Relaxed point defects in K2Sn2O3 (R-3m)

Each is one defect in a periodic cell, named by the atoms that it adds and removes. Nearby atoms may have rearranged, and its site needn't be the most stable one. Unless it was free, the lattice is the bulk crystal's, which may come from another functional.

K in place of one O atom (K17O23Sn16, charge -1), loosely relaxed in r2SCAN+rVV10:
56
Lattice="-5.9756 3.45 9.3907 -5.9756 -3.45 -9.3907 0 -6.9001 9.3907" pbc="T T T"
Sn -5.937 -3.515 -5.781
O -7.449 -4.339 -4.682
O -5.915 -1.768 -4.722
K -5.885 -3.571 -2.395
Sn -8.869 -2.389 -1.54
Sn -3.028 -1.716 -1.095
Sn -5.891 -6.961 -1.006
O -10.474 -2.435 -0.113
O -6.022 -5.168 0.017
K -2.996 -4.904 -0.025
O -4.548 -2.575 -0.046
O -1.506 -2.516 0.029
O -7.533 -2.32 0.116
K -9.32 -0.073 0.262
Sn -6.047 -3.395 1.082
K -6.022 -6.895 2.386
K -3.003 -1.728 2.445
K -8.896 -1.92 2.566
Sn -3.019 -5.073 3.461
Sn -8.919 -5.208 3.627
Sn -5.92 -0.038 3.669
O -4.467 -6.034 4.597
O -7.451 -6.102 4.704
K -5.873 -3.458 4.715
K -0.06 -3.47 4.701
O -2.992 -3.446 4.718
O -10.451 -0.973 4.725
O -7.425 -0.929 4.75
K -8.946 1.717 4.712
O -5.991 1.719 4.719
K -2.958 1.695 4.656
O -8.898 -3.504 4.765
O -4.456 -0.849 4.869
Sn -5.903 -6.932 5.754
Sn -8.932 -1.762 5.84
Sn -2.924 -1.77 5.918
K -3.021 -5.125 6.944
K -8.951 -5.192 6.953
K -6.016 0.017 7.029
Sn -6.064 -3.465 8.304
K -0.331 -6.884 9.335
O -7.529 -4.556 9.27
K -5.932 -6.885 9.403
O -3.076 -6.877 9.364
O -4.537 -4.277 9.402
O -1.521 -4.328 9.371
K -2.999 -1.876 9.389
O -6.101 -1.733 9.413
O -10.516 -4.575 9.551
Sn -5.922 0.054 10.429
Sn -3.045 -5.155 10.464
Sn -8.857 -4.352 10.899
K -5.874 -3.403 11.772
O -7.455 -2.556 13.885
O -4.491 -2.58 14.049
Sn -6.041 -3.401 15.109

K in place of one O atom (K17O23Sn16, charge +2, atomic moments summing to 0.5 μB), loosely relaxed in r2SCAN+rVV10:
56
Lattice="-5.9756 3.45 9.3907 -5.9756 -3.45 -9.3907 0 -6.9001 9.3907" pbc="T T T"
Sn -5.863 -3.491 -5.818
O -5.876 -1.797 -4.686
K -5.802 -3.577 -2.445
Sn -8.834 -2.422 -1.51
Sn -3.036 -1.692 -1.112
Sn -5.909 -6.945 -1.005
K -2.982 -4.842 -0.084
O -4.558 -2.563 -0.071
O -6.02 -5.164 0.003
O -1.54 -2.508 0.046
O -7.589 -2.398 0.117
O -4.515 -7.949 0.209
K -9.387 -0.133 0.451
Sn -6.018 -3.412 1.068
K -6.129 -6.905 2.422
K -3.006 -1.706 2.352
K -8.843 -2.089 2.617
Sn -3.018 -5.164 3.582
Sn -5.948 -0.018 3.62
Sn -8.925 -5.243 3.699
O -4.496 -6.05 4.643
O -1.431 -0.913 4.581
O -10.455 -6.065 4.742
K -5.913 -3.476 4.739
O -3.017 -3.45 4.689
O -10.403 -0.997 4.661
O -7.424 -0.952 4.682
O -6.027 1.719 4.683
O -7.489 -6.188 4.757
O -8.865 -3.546 4.845
O -4.44 -0.792 4.767
K -8.929 1.675 4.773
Sn -2.909 -1.694 5.741
Sn -5.927 -6.971 5.793
Sn -8.913 -1.757 5.825
K -8.955 -5.159 7.014
K -3.035 -5.121 7
K -6.08 0.001 6.968
Sn -6.054 -3.439 8.339
O -4.528 1.044 9.084
O -3.1 -6.862 9.347
K -0.388 -6.853 9.308
K -5.894 -6.877 9.381
O -7.55 -4.407 9.426
O -4.53 -4.256 9.402
O -1.534 -4.315 9.356
O -6.047 -1.683 9.39
K -2.985 -1.928 9.451
Sn -5.901 0.112 10.362
Sn -3.051 -5.157 10.461
Sn -8.929 -4.24 10.904
K -5.814 -3.357 11.795
O -7.443 -2.568 13.944
K -2.966 -5.19 13.985
K -5.973 -0.028 14.072
Sn -6.036 -3.446 15.143

K in place of one Sn atom (K17O24Sn15, charge -1), loosely relaxed in r2SCAN+rVV10:
56
Lattice="-5.9756 3.45 9.3907 -5.9756 -3.45 -9.3907 0 -6.9001 9.3907" pbc="T T T"
K -5.988 -3.437 -6.268
K -5.977 -6.712 -4.673
K -8.804 -1.813 -4.675
K -3.145 -1.814 -4.669
K -5.972 -3.448 -2.679
Sn -5.962 -6.915 -1.062
Sn -8.962 -1.725 -1.079
Sn -2.969 -1.732 -1.062
O -7.448 -7.782 0.039
K -8.95 -5.176 -0.001
O -5.97 -5.185 0
K -2.992 -5.173 0.007
O -10.464 -2.557 0.033
O -7.473 -2.585 -0.01
O -4.466 -2.582 0.014
O -8.997 -0.012 0.039
K -5.967 -0.011 0
O -2.952 -0.004 0.028
O -4.515 -7.796 0.073
O -1.481 -2.54 0.076
Sn -5.98 -3.448 1.056
K -5.968 -6.817 2.435
K -8.895 -1.763 2.424
K -3.049 -1.763 2.435
Sn -8.974 -5.184 3.606
Sn -2.976 -5.18 3.61
Sn -5.969 0.017 3.607
O -5.963 -8.468 4.742
O -7.476 -5.976 4.692
O -4.479 -5.964 4.706
O -8.914 -3.483 4.688
O -3.019 -3.478 4.694
K -5.977 -3.445 4.71
O -10.332 -0.936 4.719
O -7.419 -0.882 4.682
O -4.544 -0.896 4.698
O -1.626 -0.93 4.743
O -5.968 1.729 4.71
Sn -5.984 -6.826 5.815
Sn -8.911 -1.751 5.797
Sn -3.05 -1.75 5.812
K -8.954 -5.166 7.019
K -3 -5.167 7.02
K -5.98 -0.015 7.018
Sn -5.978 -3.448 8.327
O -7.48 -4.308 9.42
O -4.474 -4.314 9.412
O -5.989 -1.718 9.424
Sn -8.958 -5.181 10.505
Sn -2.988 -5.175 10.497
Sn -5.967 0 10.506
K -5.975 -3.448 11.771
O -7.467 -2.594 14.085
O -4.484 -2.59 14.094
Sn -5.981 -3.444 15.164
K -5.972 -3.453 18.669

Sn in place of one O atom (K16O23Sn17, charge +2), loosely relaxed in r2SCAN+rVV10:
56
Lattice="-5.9756 3.45 9.3907 -5.9756 -3.45 -9.3907 0 -6.9001 9.3907" pbc="T T T"
Sn -5.961 -3.528 -5.766
O -6.003 -1.797 -4.691
K -3.007 -1.795 -4.603
K -5.796 -3.539 -2.418
Sn -8.933 -2.631 -1.717
Sn -2.972 -1.724 -1.066
Sn -5.941 -6.863 -1.037
O -10.358 -2.21 -0.116
Sn -8.947 -0.526 -0.119
O -6.095 -5.075 -0.015
K -2.996 -4.992 0.031
O -4.522 -2.537 0.014
O -7.618 -2.303 -0.025
O -4.536 -7.812 0.148
O -1.485 -2.565 0.076
Sn -6.055 -3.35 1.066
K -6.09 -6.888 2.421
K -2.984 -1.703 2.355
K -8.923 -1.959 2.678
Sn -3.051 -5.314 3.606
Sn -5.952 -0.058 3.643
Sn -8.971 -5.209 3.684
O -3.153 -3.469 4.453
O -7.477 -6.101 4.713
O -1.489 -5.942 4.736
K -5.982 -3.536 4.731
O -1.444 -1.007 4.719
O -10.414 -0.899 4.715
O -7.432 -0.944 4.748
O -4.506 -6.094 4.786
O -8.947 -3.503 4.82
O -4.429 -0.733 4.829
Sn -2.994 -1.865 5.728
Sn -6.02 -6.99 5.822
Sn -8.951 -1.746 5.856
K -3.028 -5.17 7.01
K -8.982 -5.007 7.008
K -6.144 -0.002 6.971
Sn -5.986 -3.368 8.341
O -1.526 -4.275 9.34
O -5.723 -1.55 9.284
O -2.995 -6.866 9.351
K -5.731 -6.804 9.397
K -0.231 -6.773 9.392
O -4.536 -4.297 9.431
O -7.536 -4.075 9.516
K -2.964 -1.941 9.48
Sn -5.853 0.123 10.433
Sn -2.996 -5.15 10.46
Sn -8.968 -4.701 10.803
K -5.904 -3.369 11.801
K -3.004 -5.16 13.91
O -6.082 -5.165 13.994
O -4.494 -2.622 14.134
K -6 -0.056 14.091
Sn -6.02 -3.491 15.168

Sn in place of one O atom (K16O23Sn17, charge +4), relaxed in r2SCAN+rVV10:
56
Lattice="-5.9756 3.45 9.3907 -5.9756 -3.45 -9.3907 0 -6.9001 9.3907" pbc="T T T"
Sn -5.968 -3.305 -5.761
O -7.456 -4.251 -4.756
O -4.466 -4.188 -4.733
K -3.001 -1.707 -4.582
K -5.808 -3.368 -2.434
Sn -9.019 -2.531 -1.514
Sn -2.871 -1.708 -1.083
Sn -5.992 -6.73 -1.041
O -6.3 -4.908 -0.093
K -3.092 -4.919 -0.069
O -4.435 -2.546 -0.007
O -7.497 -1.927 -0.049
K -5.42 -0.016 0.032
O -2.774 -0.012 0.039
O -7.358 -7.732 0.076
O -4.348 -7.424 0.059
Sn -6.05 -3.227 1.029
K -6.097 -6.694 2.425
K -2.89 -1.757 2.369
K -9.131 -1.942 2.461
Sn -9.041 -5.176 3.621
Sn -5.997 -0.03 3.612
Sn -2.971 -5.164 3.68
O -7.458 -1.001 4.618
O -4.521 -5.974 4.719
O -7.481 -5.875 4.708
O -9.191 -3.43 4.651
K -5.953 -3.426 4.678
K -0.05 -3.423 4.684
O -4.489 -0.9 4.666
O -6.061 -8.538 4.79
O -2.881 -3.445 4.766
O -6.017 1.649 4.764
Sn -9.008 -1.705 5.715
Sn -2.95 -1.668 5.726
Sn -6.044 -6.779 5.796
K -9.16 -4.887 6.864
K -2.901 -5.156 7.045
K -6.14 -0.206 6.956
Sn -6.04 -3.698 8.368
Sn -8.544 -6.936 9.265
O -4.348 0.396 9.291
O -7.346 0.823 9.32
K -0.066 -6.879 9.405
O -7.483 -5.058 9.36
O -4.433 -4.366 9.409
O -6.375 -2.049 9.503
K -3.044 -2.018 9.47
Sn -6.001 -0.227 10.413
Sn -2.874 -5.188 10.505
Sn -8.995 -4.509 10.837
K -5.855 -3.537 11.862
K -3.009 -5.13 13.993
O -7.508 -2.685 14.117
O -4.498 -2.659 14.102
Sn -5.988 -3.504 15.188

Sn in place of one O atom (K16O23Sn17, charge -2), loosely relaxed in r2SCAN+rVV10:
56
Lattice="-5.9756 3.45 9.3907 -5.9756 -3.45 -9.3907 0 -6.9001 9.3907" pbc="T T T"
Sn -6.104 -3.382 -5.709
O -4.333 -3.829 -4.797
O -7.277 -4.484 -4.442
K -5.906 -3.372 -2.325
Sn -6.01 -6.976 -1.054
Sn -2.936 -1.824 -1.099
Sn -8.832 -2.68 -0.925
O -6.338 -5.144 -0.22
O -4.317 -2.855 -0.005
K -5.983 -0.078 -0.013
O -3.065 -0.149 0.091
K -0.266 -0.07 0.103
O -4.482 -7.298 0.236
O -7.239 -2.399 0.408
O -10.137 -3.1 0.671
Sn -5.857 -3.668 1.118
K -8.889 -1.503 2.327
K -6.04 -6.884 2.428
K -2.95 -1.808 2.371
Sn -3.042 -5.214 3.476
Sn -8.991 -5.082 3.594
Sn -5.842 0.074 3.688
O -3.031 -3.447 4.517
O -9.194 -3.203 4.465
O -4.505 -6.064 4.647
O -6.323 -8.51 4.675
K -0.098 -3.53 4.686
K -5.873 -3.39 4.655
O -4.301 -0.757 4.74
O -7.418 -5.661 4.788
O -7.308 -0.888 4.756
K -9.05 -8.516 4.926
Sn -9.022 -1.51 5.655
Sn -6.056 -6.801 5.831
Sn -2.954 -1.854 5.86
K -8.805 -4.38 6.817
K -3.02 -5.271 6.971
K -5.881 0.018 7.059
Sn -9.362 -7.041 7.99
Sn -5.947 -3.565 8.295
O -5.927 -1.781 9.262
O -7.27 0.877 9.28
O -7.509 -4.185 9.427
K -8.828 -1.743 9.365
O -4.523 -4.459 9.454
O -1.494 -4.468 9.478
K -3.061 -2.129 9.508
Sn -9.088 -5.254 10.262
Sn -3.032 -5.309 10.552
Sn -6.016 -0.19 10.556
K -6.057 -3.511 11.78
O -7.49 -2.567 13.942
K -8.872 -4.985 14.03
O -4.572 -2.454 14.014
O -5.915 -5.128 14.197
Sn -5.985 -3.325 15.257

Sn in place of one O atom (K16O23Sn17, charge +3, atomic moments summing to 0.6 μB), loosely relaxed in r2SCAN+rVV10:
56
Lattice="-5.9756 3.45 9.3907 -5.9756 -3.45 -9.3907 0 -6.9001 9.3907" pbc="T T T"
Sn -5.953 -3.541 -5.749
O -6.021 -1.799 -4.694
O -7.408 -4.448 -4.631
K -3.013 -1.806 -4.603
K -5.748 -3.541 -2.413
Sn -8.902 -2.718 -1.793
Sn -2.974 -1.71 -1.072
Sn -5.954 -6.858 -1.039
O -10.344 -2.232 -0.237
O -7.628 -2.331 -0.086
Sn -8.947 -0.601 -0.081
O -6.105 -5.072 -0.014
K -2.987 -4.969 0.023
O -4.515 -2.543 0.007
O -4.535 -7.8 0.145
O -1.486 -2.56 0.061
Sn -6.047 -3.349 1.058
K -2.982 -1.7 2.349
K -6.107 -6.891 2.416
K -8.917 -1.979 2.708
Sn -3.054 -5.305 3.645
Sn -5.972 -0.057 3.641
Sn -8.985 -5.204 3.696
O -3.164 -3.452 4.479
O -7.469 -6.078 4.709
O -1.48 -5.928 4.75
K -6.005 -3.544 4.73
O -10.399 -0.894 4.725
O -4.496 -6.124 4.815
O -8.968 -3.509 4.843
O -7.425 -0.966 4.753
O -4.425 -0.684 4.829
Sn -3.011 -1.837 5.716
Sn -6.044 -6.997 5.813
Sn -8.943 -1.75 5.874
K -3.018 -5.173 7.038
K -8.986 -5.01 7.036
K -6.165 0.009 6.968
Sn -5.972 -3.362 8.34
O -5.718 -1.546 9.283
O -2.998 -6.867 9.361
K -5.724 -6.799 9.399
K -0.242 -6.76 9.388
O -4.537 -4.298 9.44
O -1.524 -4.274 9.354
O -7.538 -4.061 9.506
K -2.968 -1.954 9.531
Sn -5.84 0.143 10.395
Sn -2.997 -5.152 10.469
Sn -8.969 -4.642 10.793
K -5.892 -3.36 11.794
K -3.011 -5.144 13.871
O -6.111 -5.158 13.975
O -4.491 -2.637 14.148
K -5.988 -0.057 14.103
Sn -6.018 -3.501 15.168

Sn in place of one O atom (K16O23Sn17, charge +1, atomic moments summing to 0.6 μB), loosely relaxed in r2SCAN+rVV10:
56
Lattice="-5.9756 3.45 9.3907 -5.9756 -3.45 -9.3907 0 -6.9001 9.3907" pbc="T T T"
Sn -6.049 -3.47 -5.681
O -6.211 -1.75 -4.59
O -7.256 -4.599 -4.481
K -5.62 -3.614 -2.424
Sn -8.458 -2.75 -1.278
Sn -3.009 -1.764 -1.054
Sn -6.048 -6.963 -0.99
O -6.383 -5.091 -0.264
O -10.31 -2.266 -0.181
O -4.381 -2.834 -0.008
K -6.028 -0.01 0.045
O -3.191 -0.074 0.096
K -0.52 0.057 0.249
O -4.524 -7.275 0.34
O -7.327 -2.407 0.36
Sn -5.891 -3.658 1.1
K -2.99 -1.805 2.394
K -8.909 -1.62 2.354
K -6.113 -6.945 2.504
Sn -3.026 -5.267 3.583
Sn -5.823 0.024 3.646
Sn -8.983 -5.199 3.659
O -9.011 -3.341 4.512
O -3.14 -3.49 4.55
O -10.266 -0.599 4.576
O -4.469 -6.17 4.715
O -1.469 -5.974 4.703
K -5.948 -3.468 4.675
O -7.278 -0.919 4.724
K -8.999 -8.53 4.819
O -7.455 -5.889 4.828
O -4.265 -0.692 4.757
O -10.461 -5.942 4.869
Sn -8.907 -1.646 5.667
Sn -2.966 -1.876 5.817
Sn -6 -6.91 5.854
K -8.869 -4.653 6.884
K -5.925 0.032 6.994
K -3.053 -5.235 7.05
Sn -5.988 -3.434 8.309
Sn -9.725 -7.204 8.356
O -5.845 -1.638 9.338
O -4.595 -4.362 9.445
O -7.57 -4.227 9.363
K -8.81 -1.672 9.395
O -7.389 0.932 9.406
O -1.575 -4.385 9.531
K -3.066 -2.079 9.523
Sn -5.822 0.113 10.384
Sn -9.087 -5.069 10.463
Sn -3.154 -5.234 10.573
K -6.028 -3.412 11.786
K -8.876 -5.123 14.074
O -5.942 -5.13 14.095
K -5.976 -0.09 14.076
Sn -6.015 -3.431 15.24

Sn in place of one O atom (K16O23Sn17, charge -1, atomic moments summing to 0.5 μB), loosely relaxed in r2SCAN+rVV10:
56
Lattice="-5.9756 3.45 9.3907 -5.9756 -3.45 -9.3907 0 -6.9001 9.3907" pbc="T T T"
Sn -6.105 -3.372 -5.719
O -4.338 -3.836 -4.819
O -7.289 -4.476 -4.465
K -5.892 -3.398 -2.341
Sn -2.937 -1.825 -1.082
Sn -6.005 -6.963 -1.032
Sn -8.833 -2.697 -0.951
O -6.352 -5.133 -0.199
O -4.314 -2.86 0.005
K -5.949 -0.046 0.019
O -3.054 -0.145 0.099
K -0.257 -0.072 0.115
O -4.485 -7.303 0.275
O -7.239 -2.346 0.322
O -10.174 -3.058 0.591
Sn -5.887 -3.624 1.1
K -8.891 -1.523 2.313
K -6.052 -6.854 2.434
K -2.954 -1.811 2.378
Sn -3.032 -5.244 3.538
Sn -8.981 -5.068 3.577
Sn -5.839 0.056 3.672
O -3.029 -3.457 4.512
O -9.187 -3.201 4.457
O -6.318 -8.506 4.678
O -4.497 -6.072 4.722
O -1.516 -6.025 4.658
K -0.083 -3.512 4.685
K -5.874 -3.38 4.662
O -7.318 -0.873 4.744
O -7.428 -5.663 4.789
O -4.316 -0.77 4.75
K -9.041 -8.545 4.873
Sn -9.025 -1.503 5.641
Sn -6.076 -6.802 5.824
Sn -2.95 -1.862 5.848
K -8.793 -4.352 6.808
K -3 -5.274 7.015
K -5.898 -0.011 7.047
Sn -9.391 -7.014 7.977
Sn -5.933 -3.579 8.295
O -5.959 -1.798 9.266
O -7.265 0.88 9.28
O -7.504 -4.248 9.4
K -8.837 -1.746 9.372
O -4.522 -4.46 9.473
O -1.49 -4.472 9.472
K -3.071 -2.142 9.514
Sn -9.076 -5.204 10.348
Sn -6.024 -0.198 10.544
Sn -3.022 -5.307 10.564
K -6.057 -3.515 11.772
K -8.868 -5.011 14.043
O -4.57 -2.458 13.969
O -5.904 -5.133 14.173
Sn -5.945 -3.34 15.22

Sn in place of one K atom (K15O24Sn17, charge +1), loosely relaxed in r2SCAN+rVV10:
56
Lattice="-5.9756 3.45 9.3907 -5.9756 -3.45 -9.3907 0 -6.9001 9.3907" pbc="T T T"
Sn -6.143 -3.561 -5.567
K -3.039 -1.731 -4.703
O -7.212 -4.231 -3.795
Sn -5.941 -3.461 -2.184
Sn -6.005 -7.032 -1.179
Sn -9.083 -1.722 -1.171
Sn -2.975 -1.76 -1.043
O -5.996 -4.994 -0.574
O -7.238 -2.594 -0.575
O -8.955 -0.048 -0.014
O -4.519 -7.664 0.059
O -7.494 -7.611 0.086
O -10.268 -2.725 0.15
K -0.046 -0.016 0.105
O -4.372 -2.629 0.255
Sn -6.064 -3.495 0.936
K -8.926 -1.733 2.342
K -2.951 -1.722 2.336
K -6.007 -6.882 2.352
Sn -9.033 -5.201 3.614
Sn -3.02 -5.127 3.641
Sn -5.949 -0.056 3.638
O -10.304 -0.792 4.414
O -5.943 -8.549 4.452
O -2.803 -3.338 4.647
O -4.231 -0.706 4.577
O -1.559 -6.068 4.691
O -7.528 -6.045 4.7
O -9.002 -3.463 4.686
K -6.09 -3.522 4.674
O -6.02 1.702 4.656
O -4.546 -5.893 4.77
O -7.326 -0.998 4.831
Sn -6.019 -6.944 5.734
Sn -9.028 -1.707 5.736
Sn -3.11 -1.763 5.911
K -8.984 -5.173 7.018
K -3.033 -5.197 7.041
K -6.009 -0.006 7.054
Sn -6.012 -3.479 8.283
K -5.977 -6.871 9.348
O -2.943 -6.863 9.324
O -6.022 -1.733 9.337
O -7.325 0.966 9.348
O -7.515 -4.323 9.384
O -4.518 -4.327 9.378
K -8.934 -1.759 9.362
K -3.082 -1.808 9.399
Sn -8.996 -5.195 10.462
Sn -3.02 -5.167 10.469
Sn -5.959 -0.045 10.481
K -6.033 -3.475 11.734
K -3.057 -5.098 14.061
O -4.543 -2.595 14.126
K -5.977 -0.09 14.081
Sn -6.051 -3.49 15.172

One O vacancy (K40O59Sn40, charge +2), relaxed in r2SCAN+rVV10:
139
Lattice="-2.9878 -5.1751 14.0861 8.9635 8.6251 9.3907 -14.9391 1.725 4.6954" pbc="T T T"
Sn -5.948 0.011 3.62
Sn 0.015 -0.018 3.614
O -4.48 -0.856 4.72
O -1.494 -0.887 4.655
K -8.835 1.737 4.695
O -5.979 1.737 4.708
K -2.987 1.721 4.725
O -0.009 1.71 4.695
Sn -0.005 3.431 5.791
Sn -5.967 3.467 5.791
K -0.021 0.004 7.043
K 2.986 5.148 7.024
K -5.944 0.009 7.06
Sn -8.97 1.701 8.311
Sn 5.967 6.882 8.294
Sn -2.992 1.863 8.398
O -5.975 -1.725 9.391
K -2.993 -1.692 9.372
O -13.435 0.848 9.402
O -10.465 0.857 9.41
O -7.465 0.865 9.387
O -4.471 0.871 9.381
O -1.497 0.884 9.362
O 1.492 0.87 9.389
O -8.963 3.443 9.365
K -5.975 3.464 9.419
K 0.012 3.477 9.397
O 2.987 3.452 9.376
O -10.457 6.011 9.362
O -7.469 6.037 9.39
O 4.496 6.019 9.389
O -4.481 6.063 9.418
O -1.474 6.054 9.403
O 1.511 6.053 9.354
K -11.957 3.382 9.466
O -2.994 3.49 9.669
Sn -11.95 -0.024 10.499
Sn -5.97 0.006 10.467
Sn -0.012 0.024 10.454
Sn -8.969 5.157 10.459
Sn 2.987 5.177 10.455
Sn -2.973 5.323 10.538
K -8.953 1.727 11.745
K 2.98 1.748 11.714
K -6.082 6.877 11.709
K 0.133 6.911 11.69
K 5.958 6.885 11.737
K -2.989 1.674 11.772
Sn -2.986 8.257 12.834
Sn -2.99 -1.753 13.014
Sn -14.94 -1.701 12.976
Sn -8.978 -1.72 13.005
Sn -11.948 3.443 13.002
Sn -5.954 3.428 13.022
Sn -0.026 3.496 12.981
O -1.487 -2.785 14.048
K 0.005 0.17 14.001
O -5.817 5.207 14.039
O -0.135 5.253 14.016
O -13.455 -2.573 14.073
O -10.457 -2.564 14.126
O -7.471 -2.595 14.06
O -4.479 -2.589 14.1
O -14.951 0.015 14.081
K -11.948 0.021 14.091
O -8.92 0.018 14.066
K -6 -0.018 14.093
O -4.485 2.497 14.105
O -10.46 2.588 14.098
O -1.494 2.587 14.086
O -7.477 2.665 14.128
O 1.498 2.677 14.064
K -8.984 5.159 14.081
K 3.012 5.192 14.077
O 5.933 5.156 14.104
O -7.45 7.74 14.06
O 1.493 7.763 14.071
O -4.46 7.921 14.127
O -1.499 7.962 14.124
O -2.851 -0.08 14.155
K -2.993 5.001 14.17
Sn 2.967 1.746 15.148
Sn -6.003 -3.462 15.159
Sn -8.962 1.731 15.175
Sn -2.961 1.677 15.19
Sn -5.971 6.893 15.159
Sn 0.003 6.927 15.156
Sn 5.99 6.895 15.166
K -14.943 -1.663 16.342
K -8.945 -1.712 16.434
K 0.002 3.5 16.399
K -3.119 -1.737 16.48
K -5.967 3.426 16.457
K -2.983 8.563 16.522
Sn -0.014 -0.147 17.633
Sn -11.955 0.005 17.707
Sn -5.975 -0.003 17.715
Sn -8.964 5.169 17.691
Sn -2.975 5.151 17.716
Sn 2.983 5.17 17.704
O 0.007 1.685 18.503
O -13.467 -1.022 18.738
O -10.449 4.233 18.738
O -4.498 -0.879 18.816
O -1.513 -0.88 18.767
O -10.477 -0.841 18.805
O -7.483 -0.845 18.783
O -12.109 1.692 18.828
K -8.942 1.74 18.785
O -5.974 1.722 18.795
K -2.999 1.698 18.774
K 2.988 1.711 18.751
O -7.466 4.312 18.768
O -4.479 4.303 18.78
O -1.49 4.291 18.809
O 1.484 4.304 18.79
O 4.479 4.31 18.782
K -5.978 6.879 18.775
O -2.975 6.885 18.785
K 0.005 6.867 18.798
Sn 0.005 3.312 19.773
Sn -5.978 3.456 19.863
Sn -14.941 -1.359 20.031
K -5.973 0.026 21.146
K -8.973 5.172 21.12
K -2.966 5.171 21.127
K 2.958 5.166 21.111
K -11.845 0.022 21.158
Sn -8.957 1.742 22.407
Sn -2.982 1.745 22.38
K -5.97 3.518 23.399
K 0 3.453 23.446
O 2.993 3.437 23.463
K 5.847 3.436 23.475
O -8.962 3.456 23.501
O -2.978 3.464 23.476
O -7.461 6.042 23.456
Sn -8.956 5.199 24.554
Sn -3.003 5.193 24.557
